Relaxed surfaces of V2GaC (P63/mmc)

Miller indices refer to the conventional cell with roughly a = 2.9 Å, c = 12.8 Å. A slab's termination, or an adsorbate's site, needn't be the most stable one. Unless it was free, the lattice is the bulk crystal's, which may come from another functional.

A (0001) slab (2 C, 2 Ga and 4 V atoms), relaxed in r2SCAN with the first 3 atoms held:
8
Lattice="2.9162 0 0 -1.4581 2.5255 0 0 0 25.2485" pbc="T T F"
Ga 1.458 0.842 11.576
V 0 1.684 13.673
C 0 0 14.772
V 1.458 0.842 7.319
C 0 0 8.341
V 0 1.684 9.47
V 1.458 0.842 15.874
Ga 0 1.684 17.984

A (10-10) slab (10 C, 10 Ga and 20 V atoms), relaxed in r2SCAN:
40
Lattice="2.9162 0 0 0 12.7859 0 0 0 28.0293" pbc="T T F"
Ga 1.458 9.589 7.382
V 0 7.566 8.336
V 0 11.613 8.336
C 1.458 0.055 8.851
C 1.458 6.338 8.851
V 0 1.045 9.795
V 0 5.348 9.795
Ga 0 9.589 9.93
Ga 1.458 3.196 10.469
V 1.458 7.463 10.675
V 1.458 11.716 10.675
C 0 0.042 11.505
C 0 6.351 11.505
V 1.458 1.122 12.345
V 1.458 5.271 12.345
Ga 1.458 9.589 12.339
Ga 0 3.196 13.136
V 0 7.482 13.156
V 0 11.697 13.156
C 1.458 0 14.015
C 1.458 6.393 14.015
V 0 1.089 14.874
V 0 5.304 14.874
Ga 0 9.589 14.893
Ga 1.458 3.196 15.69
V 1.458 7.515 15.684
V 1.458 11.664 15.684
C 0 6.435 16.524
C 0 12.744 16.524
V 1.458 1.07 17.354
V 1.458 5.323 17.354
Ga 1.458 9.589 17.561
Ga 0 3.196 18.1
V 0 7.438 18.235
V 0 11.741 18.235
C 1.458 6.448 19.178
C 1.458 12.731 19.178
V 0 1.173 19.693
V 0 5.22 19.693
Ga 1.458 3.196 20.648

A (10-11) slab (10 C, 10 Ga and 20 V atoms), relaxed in r2SCAN with the first 15 atoms held:
40
Lattice="2.9162 0 0 1.4581 13.033 0 0 0 27.7805" pbc="T T F"
V 1.458 12.48 11.835
C 1.458 4.804 12.035
V 2.916 10.16 12.235
V 2.916 3.562 12.648
Ga 1.458 1.341 13.068
C 1.458 11.075 13.274
Ga 2.916 7.776 13.481
V 1.458 5.556 13.9
V 2.916 11.991 14.313
C 2.916 4.314 14.513
V 1.458 9.671 14.713
V 1.458 3.073 15.126
Ga 2.916 0.852 15.545
C 2.916 10.586 15.752
Ga 1.458 7.287 15.958
V 2.916 11.076 7.591
C 1.458 12.191 8.245
Ga 2.916 8.612 8.46
V 1.458 6.499 9.125
C 2.916 5.21 9.429
V 2.916 12.937 9.394
V 1.458 10.644 9.718
V 1.458 4.086 10.191
Ga 2.916 1.858 10.49
C 2.916 11.557 10.807
Ga 1.458 8.304 10.983
V 2.916 6.041 11.41
V 2.916 5.072 16.345
V 1.458 11.514 16.762
C 1.458 3.861 16.968
V 2.916 9.231 17.268
V 2.916 2.621 17.576
Ga 1.458 0.405 17.92
C 1.458 10.068 18.345
Ga 2.916 6.813 18.435
V 1.458 4.547 18.832
V 2.916 11.151 19.099
C 2.916 3.412 19.58
V 1.458 2.106 19.86
Ga 1.458 12.966 20.413

A (20-21) slab (18 C, 18 Ga and 36 V atoms), relaxed in r2SCAN with the first 30 atoms held:
72
Lattice="2.9162 0 0 1.4581 25.6963 0 0 0 27.5486" pbc="T T F"
Ga 2.916 2.519 11.472
V 1.458 13.239 11.685
V 2.916 6.794 11.894
C 2.916 24.952 11.996
V 1.458 17.413 12.097
V 2.916 10.968 12.307
Ga 1.458 21.688 12.519
C 1.458 5.617 12.624
Ga 2.916 15.243 12.729
V 2.916 0.266 12.941
V 2.916 19.518 13.151
C 1.458 11.979 13.252
V 2.916 4.441 13.354
V 2.916 23.692 13.563
Ga 2.916 8.716 13.776
C 1.458 18.341 13.881
Ga 1.458 2.271 13.985
V 2.916 12.99 14.198
V 1.458 6.546 14.408
C 1.458 24.703 14.509
V 2.916 17.165 14.61
V 1.458 10.72 14.82
Ga 2.916 21.44 15.033
C 2.916 5.369 15.137
Ga 1.458 14.995 15.242
V 1.458 0.018 15.455
V 1.458 19.27 15.664
C 2.916 11.731 15.766
V 1.458 4.193 15.867
V 1.458 23.444 16.076
V 2.916 11.424 7.598
Ga 1.458 22.188 7.59
C 1.458 12.598 8.141
V 2.916 20.069 8.332
Ga 2.916 9.057 8.716
C 1.458 18.797 8.729
V 2.916 24.118 8.741
V 2.916 13.458 9.209
C 1.458 25.292 9.384
V 1.458 7.013 9.578
V 2.916 17.728 9.578
V 1.458 11.206 9.758
C 2.916 5.755 10.009
Ga 1.458 15.523 10.089
Ga 2.916 21.928 10.103
V 1.458 0.474 10.43
V 1.458 19.745 10.653
C 2.916 12.222 10.752
V 1.458 4.704 10.872
V 1.458 23.957 11.062
Ga 1.458 8.997 11.249
C 2.916 18.569 11.378
Ga 2.916 2.021 16.411
Ga 1.458 8.455 16.443
C 2.916 18.117 16.379
V 1.458 12.735 16.697
V 2.916 6.235 16.925
V 1.458 16.943 17.104
C 2.916 24.364 17.105
V 2.916 10.539 17.356
Ga 1.458 21.195 17.56
Ga 2.916 14.77 17.656
C 1.458 5.166 17.776
V 1.458 25.505 17.774
V 2.916 3.892 18.177
V 2.916 18.98 18.174
C 1.458 11.425 18.395
Ga 1.458 1.76 18.904
V 2.916 12.598 19.033
C 1.458 17.919 19.024
V 2.916 16.646 19.428
Ga 1.458 14.528 20.174
